Relaxed structures: Na(110) on HfO2(111) (baddeleyite structure)

The metal film is strained to fit the substrate, and the learned potential PET-MAD placed it. DFT then relaxed the substrate's upper half and the film's two nearest planes, with the rest of the film rigid.

The strained film alone (32 Na atoms), relaxed in r2SCAN+rVV10:
32
Lattice="7.2666 0 0 1.0642 13.4038 0 0 0 29.8548" pbc="T T F"
Na 2.859 11.902 15.229
Na 6.553 11.918 15.19
Na 2.265 5.289 15.325
Na 0.78 8.631 15.251
Na 4.412 8.694 15.282
Na 4.105 1.866 15.352
Na 0.491 1.967 15.396
Na 5.846 5.208 15.352
Na 2.222 0.222 18.328
Na 5.869 0.243 18.306
Na 3.162 3.593 18.343
Na 0.584 6.921 18.333
Na 4.223 6.936 18.331
Na 1.926 10.268 18.301
Na 5.566 10.313 18.299
Na 6.796 3.601 18.388
Na 0.804 1.938 21.314
Na 4.438 1.938 21.314
Na 1.979 5.289 21.314
Na 5.612 5.289 21.314
Na 3.153 8.64 21.314
Na 6.786 8.64 21.314
Na 4.327 11.991 21.314
Na 7.961 11.991 21.314
Na 2.034 0.263 24.29
Na 5.667 0.263 24.29
Na 3.208 3.614 24.29
Na 6.841 3.614 24.29
Na 0.749 6.965 24.29
Na 4.382 6.965 24.29
Na 1.924 10.315 24.29
Na 5.557 10.315 24.29

The substrate's slab alone (24 Hf and 48 O atoms), relaxed in r2SCAN+rVV10:
72
Lattice="7.2666 0 0 1.0642 13.4038 0 0 0 29.8548" pbc="T T F"
O 3.306 3.54 5.5
O 7.472 10.242 5.5
O 6.205 2.864 5.762
O 1.013 5.406 5.832
O 3.104 9.566 5.762
O 5.178 12.108 5.832
O 4.812 6.222 6.024
O 1.711 12.924 6.024
Hf 2.962 5.239 6.432
Hf 7.127 11.941 6.432
Hf 6.527 4.831 6.506
Hf 3.426 11.533 6.506
Hf 4.325 2.302 6.684
Hf 1.224 9.004 6.684
Hf 0.366 1.568 6.77
Hf 4.532 8.27 6.77
O 5.73 0.674 7.08
O 2.629 7.376 7.08
O 2.417 1.566 7.152
O 6.583 8.268 7.152
O 4.611 4.088 7.614
O 1.51 10.79 7.614
O 0.294 3.426 7.744
O 4.459 10.128 7.744
O 6.773 5.786 8.302
O 3.672 12.488 8.302
O 2.439 5.121 8.471
O 6.604 11.823 8.471
O 0.431 0.906 8.705
O 4.596 7.608 8.705
O 4.34 1.839 8.887
O 1.239 8.54 8.887
Hf 5.83 0.379 9.336
Hf 2.438 0.87 9.251
Hf 2.729 7.081 9.336
Hf 6.603 7.572 9.251
Hf 0.58 4.411 9.484
Hf 4.746 11.113 9.484
Hf 3.976 3.911 9.625
Hf 0.875 10.613 9.625
O 2.12 2.938 9.939
O 6.285 9.639 9.939
O 5.99 3.876 10.133
O 2.889 10.578 10.133
O 0.872 6.367 10.354
O 5.037 13.069 10.354
O 3.803 5.709 10.532
O 7.969 12.411 10.532
O 6.12 1.36 11.089
O 3.019 8.062 11.089
O 1.801 0.697 11.213
O 5.966 7.399 11.213
O 4.008 3.23 11.7
O 0.701 4.105 11.739
O 0.907 9.932 11.7
O 4.866 10.807 11.739
Hf 2.099 2.476 12.145
Hf 6.066 3.216 12.067
Hf 6.264 9.178 12.145
Hf 2.965 9.918 12.067
Hf 4.056 6.659 12.324
Hf 8.222 13.361 12.324
Hf 7.627 6.244 12.393
Hf 4.526 12.946 12.393
O 5.784 5.262 12.806
O 2.682 11.964 12.806
O 2.307 6.079 13.001
O 6.473 12.781 13.001
O 0.22 1.923 13.073
O 4.385 8.625 13.073
O 3.118 1.24 13.326
O 7.283 7.942 13.326

The strained film alone (32 Na atoms), relaxed in r2SCAN+rVV10:
32
Lattice="7.2666 0 0 1.0642 13.4038 0 0 0 29.8548" pbc="T T F"
Na 0.954 0.506 15.47
Na 4.587 0.506 15.47
Na 2.128 3.857 15.47
Na 5.762 3.857 15.47
Na 3.303 7.208 15.47
Na 6.936 7.208 15.47
Na 0.844 10.559 15.47
Na 4.477 10.559 15.47
Na 3.358 2.182 18.447
Na 6.991 2.182 18.447
Na 0.899 5.532 18.447
Na 4.532 5.532 18.447
Na 2.073 8.883 18.447
Na 5.707 8.883 18.447
Na 3.248 12.234 18.447
Na 6.881 12.234 18.447
Na 0.954 0.506 21.423
Na 4.587 0.506 21.423
Na 2.128 3.857 21.423
Na 5.762 3.857 21.423
Na 3.303 7.208 21.423
Na 6.936 7.208 21.423
Na 0.844 10.559 21.423
Na 4.477 10.559 21.423
Na 3.358 2.182 24.399
Na 6.991 2.182 24.399
Na 0.899 5.532 24.399
Na 4.532 5.532 24.399
Na 2.073 8.883 24.399
Na 5.707 8.883 24.399
Na 3.248 12.234 24.399
Na 6.881 12.234 24.399
